Relaxed structures: amorphous Zn53Al24In23 oxide

A learned potential made each cell by melting and quenching, and DFT then relaxed it at 0 K.

A cell of the glass, with its volume free (Al11In11O57Zn24), relaxed in r2SCAN+rVV10:
103
Lattice="10.8038 0 0 0 10.8038 0 0 0 10.8038" pbc="T T T"
Al 0.362 8.007 0.031
In 3.949 3.667 0.348
O 2.367 4.921 0.289
In 8.192 7.349 0.32
O 5.254 2.108 0.801
O 10.632 3.084 0.8
O 8.294 0.599 0.881
Zn 8.77 2.412 1.145
Zn 0.698 4.927 1.179
O 7.71 4.013 1.277
In 10.224 10.387 1.349
Zn 5.354 8.146 1.507
O 2.979 10.558 1.528
O 3.614 7.117 1.589
O 0.539 8.482 1.738
Zn 2.49 8.712 1.977
In 4.675 0.676 2.247
O 4.614 4.392 2.327
O 8.334 6.897 2.313
Al 0.328 2.484 2.406
O 0.68 0.799 2.473
O 5.846 9.742 2.451
Zn 6.332 3.408 2.634
Zn 7.556 10.672 2.569
Zn 8.852 4.882 2.728
O 10.661 5.663 2.852
Al 4.213 6.039 2.935
O 1.604 3.497 2.952
Zn 10.067 7.669 3.051
O 9.11 9.651 3.08
O 6.479 1.496 3.184
O 9.557 2.633 3.219
O 5.565 7.097 3.278
Zn 3.422 3.46 3.674
O 3.13 9.177 3.749
O 3.64 1.611 3.833
O 7.326 4.495 3.909
In 1.985 0.341 3.994
Zn 1.257 5.081 4.039
Zn 7.246 6.666 4.109
Zn 5.217 8.984 4.2
O 3.21 5.455 4.311
Al 9.528 1.838 4.813
Al 6.491 1.216 4.94
O 10.331 7.924 5.015
O 8.194 0.693 5.124
O 0.173 0.951 5.164
In 8.914 9.507 5.264
O 7.034 8.448 5.388
Zn 2.694 8.544 5.443
O 5.418 10.708 5.38
Al 7.712 4.1 5.636
O 8.305 5.874 5.629
O 6.404 2.778 5.689
Zn 10.18 6.093 5.737
O 4.45 7.466 5.885
O 2.379 10.459 5.915
O 9.304 3.193 5.958
O 1.023 5.127 5.97
In 3.096 5.921 6.632
Al 5.842 8.162 6.69
Zn 0.359 3.586 6.924
O 1.902 7.678 6.926
In 4.117 0.177 6.98
Zn 0.077 8.069 7.132
In 0.753 0.432 7.156
O 9.971 9.704 7.204
O 1.757 2.309 7.252
Zn 5.631 3.393 7.391
O 3.814 4.216 7.534
O 7.356 4.302 7.471
Zn 7.987 6.192 7.565
O 5.015 9.272 7.828
O 9.918 6.562 7.887
O 4.664 1.821 8.113
Zn 8.764 2.825 8.079
O 6.609 7.365 8.056
Al 3.113 2.74 8.246
O 9.986 1.32 8.379
Zn 2.886 8.544 8.449
O 2.478 10.475 8.39
O 10.451 3.926 8.768
O 3.676 6.773 8.76
Zn 9.282 10.373 9.022
O 7.359 10.262 9.117
Zn 5.451 6.322 9.229
Al 10.015 5.519 9.295
Al 5.959 9.225 9.357
O 7.617 2.673 9.692
Zn 0.329 2.207 9.86
O 2.629 2.363 9.928
O 8.29 5.595 9.888
In 6.474 1.027 10.228
O 5.563 4.685 10.167
O 1.94 8.365 10.226
O 4.929 10.351 10.307
In 2.647 0.154 10.377
Al 7.234 4.236 10.396
O 0.479 0.267 10.468
Zn 2.893 6.633 10.541
O 9.59 8.794 10.481
O 6.22 7.878 10.59
O 10.758 6.305 10.669

A cell of the glass, with its volume free (Al10In10O54Zn24), relaxed in r2SCAN+rVV10:
98
Lattice="10.6393 0 0 0 10.6393 0 0 0 10.6393" pbc="T T T"
O 0.684 1.293 0.032
O 1.69 4.162 0.31
Al 7.393 0.079 0.469
O 9.333 3.813 0.538
Al 4.502 0.833 0.571
Zn 2.306 8.602 0.566
Al 6.373 7.798 0.775
O 4.425 4.493 1.031
O 7.4 6.38 1.155
Zn 9.206 7.848 1.202
O 3.477 10.182 1.155
O 10.589 6.354 1.305
O 7.295 9.187 1.278
In 9.852 2.009 1.364
Zn 1.896 0.65 1.489
Zn 6.731 2.722 1.487
Al 2.816 3.96 1.625
O 4.831 7.413 1.577
Zn 8.921 5.146 1.794
O 8.018 1.019 1.894
O 5.253 1.53 1.98
Zn 5.763 5.55 2.001
O 2.739 2.313 2.258
O 1.975 8.439 2.495
O 0.36 0.55 2.658
Zn 1.276 6.654 2.736
O 7.402 3.656 2.987
O 2.293 4.977 2.967
O 9.385 8.593 2.984
In 4.077 8.844 3.091
Al 4.068 1.712 3.29
O 9.979 3.036 3.317
Zn 0.486 9.397 3.391
In 7.689 9.942 3.44
O 8.897 5.659 3.621
O 5.75 5.623 3.923
O 6.042 8.792 3.89
O 3.694 0.153 4.012
Zn 0.521 1.671 4.216
Al 8.336 2.501 4.166
Zn 10.579 4.703 4.224
Al 7.36 5.016 4.306
In 3.785 5.132 4.392
O 7.107 1.145 4.458
O 4.404 2.973 4.484
O 0.603 6.592 4.615
O 3.732 7.297 4.588
In 9.238 7.361 4.921
Zn 5.884 7.446 5.23
O 1.2 9.426 5.264
O 9.446 1.637 5.354
Zn 2.061 7.677 5.415
O 8.65 9.365 5.373
O 7.516 3.618 5.456
Zn 2.658 0.094 5.653
O 1.645 1.8 5.746
O 7.633 6.23 5.689
In 5.911 2.291 5.811
O 10.305 4.428 6.148
Zn 8.217 0.358 6.265
O 2.908 4.865 6.251
Zn 10.375 9.413 6.524
Zn 2.885 2.956 6.691
Zn 8.424 4.789 6.86
In 10.485 2.385 7.05
O 5.485 7.161 7.056
O 9.981 7.563 7.115
In 1.017 5.47 7.299
Zn 3.928 6.113 7.344
O 3.525 10.176 7.314
O 6.754 0.948 7.372
O 4.618 2.572 7.434
O 2.269 7.18 7.351
O 10.106 0.319 7.63
O 8.795 3.263 8.097
O 1.446 3.366 8.068
Zn 2.486 8.843 8.191
In 4.861 0.662 8.342
Al 6.219 6.631 8.54
O 7.927 6.048 8.624
Al 9.431 7.095 8.72
Zn 7.688 1.87 8.847
O 4.934 5.371 8.951
O 10.625 5.831 9.132
In 10.361 10.274 9.574
Zn 4.907 3.571 9.695
Zn 8.294 4.344 9.702
O 1.597 9.494 9.675
Zn 1.822 2.593 9.768
O 5.851 7.771 9.774
O 9.392 8.357 9.945
O 8.617 0.645 10.028
O 3.752 1.901 9.982
O 5.85 0.26 10.223
O 6.731 3.087 10.186
O 2.34 6.799 10.5
Al 0.94 5.727 10.611
Zn 4.161 6.333 10.57

A cell of the glass, with its volume free (Al12In10O57Zn24), relaxed in r2SCAN+rVV10:
103
Lattice="10.7803 0 0 0 10.7803 0 0 0 10.7803" pbc="T T T"
O 0.342 6.798 0.023
Al 0.699 8.548 0.043
Al 8.289 2.749 0.126
O 9.945 9.308 0.199
O 2.518 1.908 0.483
O 5.044 4.245 0.538
O 7.459 9.621 0.542
Zn 1.392 5.374 0.806
Zn 9.377 5.757 0.915
O 5.429 7.491 0.89
Al 9.135 10.723 0.894
O 10.628 1.242 1.214
O 1.85 9.123 1.256
In 4.053 9.073 1.37
Zn 3.399 3.233 1.621
O 7.864 2.834 1.823
Zn 7.23 8.14 1.769
In 1.802 0.523 1.986
Zn 6.192 3.687 2.018
O 2.861 5.133 1.981
Zn 4.444 6.201 2.002
O 10.735 4.808 2.303
O 8.508 6.765 2.388
O 3.886 0.048 2.489
Zn 10.661 2.845 2.575
O 8.763 10.721 2.658
O 1.826 2.477 2.911
O 3.673 7.786 3.012
O 4.724 2.811 3.096
O 5.887 5.337 3.059
Zn 7.915 1.691 3.378
Zn 1.864 8.436 3.439
Zn 1.559 5.198 3.456
Al 4.699 1.115 3.629
O 6.538 8.471 3.627
Zn 9.895 6.49 3.67
O 1.264 10.24 3.766
O 6.35 0.622 3.897
Zn 7.127 6.503 4.013
O 10.195 1.876 4.234
O 0.895 6.92 4.152
In 10.13 10.564 4.244
In 4.6 4.555 4.525
Al 6.977 9.919 4.569
Zn 2.254 2.443 4.735
In 4.672 8.152 4.823
O 2.581 4.509 4.898
O 7.908 2.895 5.041
O 3.712 1.122 5.119
O 8.657 6.622 5.24
O 8.553 9.908 5.369
O 5.433 6.346 5.466
Al 9.575 2.781 5.578
O 2.811 8.576 5.566
O 10.232 4.408 5.689
O 5.836 9.578 5.895
Zn 2.675 10.453 5.899
O 5.201 3.495 6.108
Zn 1.561 7.191 6.079
Al 6.877 3.212 6.421
O 1.58 2.549 6.52
Zn 1.294 4.448 6.454
Al 9.091 5.5 6.541
Zn 8.825 8.311 6.45
O 0.88 10.578 6.715
O 10.737 7.931 6.812
Zn 4.572 1.824 6.916
O 9.73 1.886 7.135
O 7.558 4.72 7.067
Al 0.649 1.403 7.395
O 6.679 1.775 7.391
O 2.061 5.865 7.524
In 5.968 6.369 7.462
Al 5.415 9.678 7.592
O 3.982 0.015 7.686
O 7.671 7.508 7.774
Al 0.279 9.312 7.808
O 4.725 8.078 7.946
O 9.84 5.555 8.111
In 8.227 0.722 8.209
O 9.431 9.766 8.292
O 4.044 2.873 8.631
Zn 3.217 4.648 8.632
O 6.725 10.04 8.704
Zn 3.248 8.711 8.897
O 1.211 1.228 9.022
O 5.131 5.216 8.953
Zn 0.662 5.982 8.957
Zn 8.396 4.918 9.146
O 1.366 8.811 9.151
In 3.42 1.044 9.583
In 8.188 8.495 9.582
Al 5.424 3.311 9.789
O 7.197 3.538 9.781
O 1.661 4.433 9.892
O 8.549 1.098 10.345
O 4.103 9.884 10.26
In 0.647 2.608 10.433
O 7.917 6.451 10.405
O 5.344 1.643 10.482
Zn 6.133 10.746 10.491
Zn 5.978 5.976 10.567
O 9.685 3.826 10.652

A cell of the glass, with its volume free (Al10In10O53Zn23), relaxed in r2SCAN+rVV10:
96
Lattice="10.5123 0 0 0 10.5123 0 0 0 10.5123" pbc="T T T"
Al 1.041 8.643 0.007
O 9.206 4.228 0.059
O 4.985 8.216 0.08
O 10.343 9.821 0.58
O 6.727 2.395 0.885
Al 6.076 9.29 0.978
In 8.993 0.853 1.214
O 3.022 2.743 1.199
Al 7.828 6.942 1.177
Zn 4.839 1.925 1.272
O 6.443 5.802 1.278
O 4.843 10.459 1.438
O 1.829 8.221 1.508
Al 2.571 4.443 1.701
Al 9.719 4.538 1.695
O 3.678 5.897 1.976
O 7.211 8.348 2.038
O 0.868 4.62 2.134
O 9.117 6.197 2.091
Zn 0.78 10.047 2.449
O 0.049 1.536 2.508
Al 2.952 7.461 2.591
O 7.695 0.3 2.671
Zn 1.936 2.07 2.76
O 8.675 3.605 2.864
Zn 5.448 6.43 2.889
Zn 7.089 2.175 3.062
O 4.448 8.172 3.148
Zn 4.388 0.075 3.345
O 5.172 2.082 3.278
Zn 0.036 7.294 3.331
O 9.857 9.03 3.279
Al 8.137 9.243 3.327
O 2.406 0.236 3.352
O 2.773 3.767 3.571
O 1.93 6.879 3.885
In 8.163 5.224 4.072
Zn 1.265 4.945 4.193
Zn 9.807 2.282 4.271
O 6.565 6.441 4.419
Zn 4.385 3.308 4.485
O 9.963 6.069 4.65
O 7.894 1.87 4.906
Zn 5.415 8.331 4.869
O 7.476 8.964 4.938
O 5.028 10.273 5.148
Zn 1.846 0.014 5.169
O 0.224 0.992 5.443
O 0.302 3.817 5.446
Zn 6.913 0.265 5.455
Zn 2.467 7.288 5.722
O 5.391 3.742 6.024
O 8.245 4.821 6.109
O 4.37 7.216 6.117
Zn 7.584 7.252 6.173
O 1.593 8.961 6.324
Al 10.036 5.38 6.378
In 7.423 3.022 6.628
Zn 9.456 0.478 6.748
O 2.726 1.118 6.698
O 1.222 6.178 6.678
Zn 4.626 0.697 6.915
In 1.129 2.56 6.872
O 9.219 6.928 7.139
O 6.521 1.099 7.272
Zn 0.117 8.186 7.326
O 9.445 2.297 7.367
In 4.579 4.992 7.402
O 2.76 3.938 7.726
O 6.528 7.911 7.666
Al 4.789 7.966 7.705
Zn 2.368 9.954 7.776
O 4.27 9.581 8.06
O 9.521 9.689 8.113
O 10.241 4.667 8.205
O 3.756 6.708 8.501
In 1.702 5.669 8.631
O 7.574 3.354 8.71
Zn 7.821 8.784 8.873
O 0.96 2.233 9.047
Al 9.49 3.131 9
Zn 9.373 6.227 9.044
Zn 0.112 0.435 9.364
In 6.754 1.39 9.373
O 5.227 4.614 9.411
O 0.621 7.372 9.369
O 4.54 1.472 9.608
In 2.945 2.844 9.565
O 2.005 9.87 9.649
O 9.02 1.561 9.856
O 8.135 7.199 10.029
Zn 3.966 10.028 10.068
O 7.118 10.037 10.254
O 2.555 4.916 10.404
In 7.005 4.242 10.484
In 4.441 6.233 10.467

A cell of the glass, with its volume free (Al11In11O57Zn24), relaxed in r2SCAN+rVV10:
103
Lattice="10.8034 0 0 0 10.8034 0 0 0 10.8034" pbc="T T T"
In 1.619 4.671 0.053
O 5.695 8.393 0.201
O 5.081 2.594 0.333
O 0.05 3.211 0.281
O 3.077 6.245 0.256
O 8.477 7.619 0.607
O 0.993 9.118 0.712
O 7.795 2.734 0.84
O 6.001 5.474 0.795
In 9.733 9.426 0.829
O 3.792 10.52 0.935
O 10.266 0.697 1.016
In 9.399 5.968 1.426
Zn 6.699 7.226 1.447
Zn 1.862 10.758 1.405
Zn 5.059 1.076 1.643
In 1.946 7.592 1.649
Zn 9.544 2.36 1.722
O 6.537 10.565 1.724
Zn 4.058 5.461 1.845
O 0.608 5.88 1.786
O 2.457 4.003 1.928
Zn 4.824 9.207 1.929
In 6.517 3.989 2.185
O 3.904 7.431 2.395
O 9.344 8.928 2.806
O 8.143 5.374 2.925
Zn 2.897 2.37 3.02
O 10.122 3.74 2.951
Al 1.017 4.504 2.983
Zn 7.587 9.666 3.101
O 1.865 0.698 3.2
O 4.748 1.984 3.35
O 6.704 7.812 3.299
O 5.076 5.057 3.522
O 1.548 8.483 3.601
O 7.227 3.091 3.897
O 4.627 9.619 3.917
O 1.456 3.211 4.205
Al 8.819 3.889 4.193
O 1.749 5.67 4.23
Zn 2.746 10.037 4.192
In 4.806 7.353 4.275
Zn 10.511 9.165 4.27
Zn 5.471 0.448 4.538
Zn 0.61 1.55 4.669
In 7.893 6.709 4.683
O 7.371 10.705 4.727
Al 1.737 7.302 4.947
In 5.379 3.439 5.017
O 10.209 0.108 5.091
O 9.213 2.534 5.405
Al 2.124 4.331 5.398
Al 8.632 0.848 5.535
O 8.786 5.076 5.499
O 3.295 7.507 5.71
O 8.624 8.383 5.742
O 0.386 7.863 5.849
O 3.545 3.526 5.908
O 6.13 7.127 5.936
O 2.728 10.376 6.115
O 5.366 1.531 6.166
Zn 6.94 9.136 6.166
O 1.341 1.677 6.602
Zn 3.359 1.564 6.66
O 6.262 4.476 6.673
O 1.237 4.822 6.782
Zn 0.954 10.555 6.833
In 8.068 3.515 7.002
Al 9.919 8.248 6.951
Zn 3.797 8.995 7.017
O 7.835 1.074 7.165
Al 5.753 6.041 7.304
O 5.668 9.777 7.328
Al 5.878 0.702 7.736
O 10.309 9.777 7.698
In 0.683 3.09 7.87
O 9.711 4.174 8.11
Zn 2.39 5.544 8.132
O 4.184 6.051 8.109
O 9.349 7.158 8.178
Zn 9.007 0.186 8.522
O 4.162 1.075 8.462
O 6.572 6.691 8.781
Al 10.016 5.743 8.881
O 3.319 8.806 8.889
O 10.206 1.675 9.056
O 7.227 3.427 9.113
O 2.333 3.623 9.16
O 0.85 5.925 9.372
Zn 8.015 7.866 9.447
O 6.563 0.793 9.46
Zn 3.585 2.34 9.846
In 4.425 7.307 9.774
Zn 3.345 10.472 9.755
Zn 9.147 3.298 9.924
Zn 6.966 5.185 9.933
O 8.493 9.723 9.913
Al 6.624 2.297 10.329
O 8.993 5.283 10.31
O 1.995 1.057 10.428
Al 0.346 1.539 10.533
Zn 6.671 10.065 10.637

A cell of the glass, with its volume free (Al10In10O53Zn23), relaxed in r2SCAN+rVV10:
96
Lattice="10.6343 0 0 0 10.6343 0 0 0 10.6343" pbc="T T T"
Al 0.544 0.155 0.173
Zn 5.453 1.142 0.175
O 7.318 1.388 0.232
O 1.524 1.822 0.527
Zn 3.093 5.397 0.476
Al 8.509 0.168 0.665
O 5.464 8.665 0.723
O 1.659 9.427 0.679
In 10.472 3.257 0.804
O 5 5.119 0.899
O 0.279 5.316 0.924
In 1.082 7.328 1.069
O 9.906 1.139 1.247
O 8.386 3.907 1.428
O 4.179 0.593 1.467
In 3.589 9.211 1.649
In 9.047 5.934 1.804
O 3.014 7.085 1.806
O 7.748 9.767 1.808
O 7.117 6.723 1.911
Al 6.686 8.412 1.977
O 2.894 4.121 2.187
Zn 2.356 2.201 2.275
O 10.216 7.626 2.441
Al 4.585 4.545 2.497
O 5.476 3.089 2.799
O 0.474 3.079 2.876
Zn 7.341 3.341 2.899
Zn 4.789 1.293 3.169
Zn 10.11 1.644 3.341
Zn 1.536 4.547 3.576
O 6.239 8.689 3.643
O 3.19 9.005 3.661
Zn 7.51 10.363 3.663
Zn 3.046 7.106 3.786
O 2.892 1.329 3.912
O 4.556 5.656 3.944
O 9.191 0.366 4.145
O 9.247 5.683 4.059
Al 10.412 7.025 4.09
O 1.361 6.318 4.316
O 6.114 0.811 4.449
Zn 5.89 7.008 4.48
O 7.663 3.477 4.752
Zn 2.393 10.194 4.824
O 2.337 3.838 5.295
O 9.929 8.129 5.345
Al 8.299 4.968 5.372
Zn 5.558 9.726 5.379
Zn 3.983 4.872 5.644
Zn 9.739 10.119 5.661
Zn 6.587 2.198 5.753
In 3.377 1.966 5.89
O 7.123 6.24 5.877
O 4.827 7.924 5.954
O 3.941 10.617 6.137
O 1.076 10.15 6.21
O 7.346 9.51 6.32
O 4.967 3.237 6.391
Zn 8.235 7.797 6.409
O 10.288 2.012 6.612
In 0.747 3.742 6.629
O 9.198 4.545 6.838
Zn 0.494 8.116 6.923
Zn 3.659 8.991 7.135
Zn 5.63 6.767 7.253
Al 0.549 0.683 7.487
O 7.291 1.575 7.471
O 1.987 2.068 7.464
O 4.007 5.611 7.46
Zn 8.793 2.715 7.625
O 2.201 7.786 7.627
O 9.542 10.424 7.642
Al 7.772 10.53 7.713
O 0.933 5.35 7.863
O 9.491 7.469 7.905
Al 2.469 6.025 8.403
In 4.912 3.852 8.479
In 9.646 5.503 8.751
O 5.953 7.226 9.044
O 4.126 9.465 9.024
O 1.235 0.236 9.112
O 6.781 4.395 9.179
O 7.173 9.678 9.174
O 4.631 1.972 9.325
In 2.607 2.09 9.442
O 9.58 3.425 9.445
O 2.964 4.306 9.413
Zn 2.288 8.928 9.39
Zn 8.846 8.43 9.454
Al 5.646 8.86 9.59
O 2.203 6.882 9.955
Zn 7.727 3.124 10.259
O 8.65 6.557 10.306
O 9.694 9.804 10.444
In 6.565 5.991 10.576
